Relaxed point defects in ZrGeSb (P4/nmm)

Each is one defect in a periodic cell, named by the atoms that it adds and removes. Nearby atoms may have rearranged, and its site needn't be the most stable one. Unless it was free, the lattice is the bulk crystal's, which may come from another functional.

One Zr vacancy (Ge16Sb16Zr15), relaxed in PBEsol:
47
Lattice="-7.5746 -7.5746 0 0 7.5746 8.6007 -15.1492 15.1492 17.2014" pbc="T T T"
Zr -6.628 -2.818 2.172
Zr -2.863 0.947 2.172
Sb -0.864 2.758 3.337
Sb -4.731 -0.95 3.373
Sb -10.415 -2.84 5.209
Sb -6.628 0.947 5.286
Zr -12.31 -0.945 6.457
Zr -8.5 -0.926 6.494
Zr -8.5 2.819 6.494
Zr -4.755 2.819 6.494
Ge -12.307 0.947 8.617
Ge -10.421 2.843 8.618
Ge -8.524 4.74 8.618
Ge -4.731 4.74 8.618
Ge -6.628 6.626 8.617
Ge -2.846 6.625 8.618
Ge -8.527 0.947 8.663
Ge -6.628 2.846 8.663
Zr -14.202 4.712 10.773
Zr -10.415 4.734 10.751
Zr -10.393 8.521 10.773
Zr -6.628 8.521 10.761
Sb -12.391 6.71 11.937
Sb -8.525 6.625 11.973
Sb -8.525 10.418 11.973
Sb -4.731 10.418 11.973
Sb -17.99 4.734 13.809
Sb -14.202 4.714 13.868
Sb -10.394 8.521 13.868
Sb -14.202 8.521 13.975
Zr -19.904 6.649 15.095
Zr -16.095 6.629 15.057
Zr -16.095 10.414 15.057
Zr -12.31 10.414 15.057
Ge -16.097 8.521 17.218
Ge -17.984 10.418 17.218
Ge -14.202 10.416 17.218
Ge -16.099 12.303 17.218
Ge -12.306 12.303 17.218
Ge -10.409 14.2 17.218
Ge -19.878 8.521 17.264
Ge -14.202 14.197 17.264
Zr -17.99 12.309 19.352
Sb -16.013 14.285 20.538
Sb -12.391 17.907 20.538
Sb -21.777 12.329 22.469
Sb -18.01 16.096 22.469
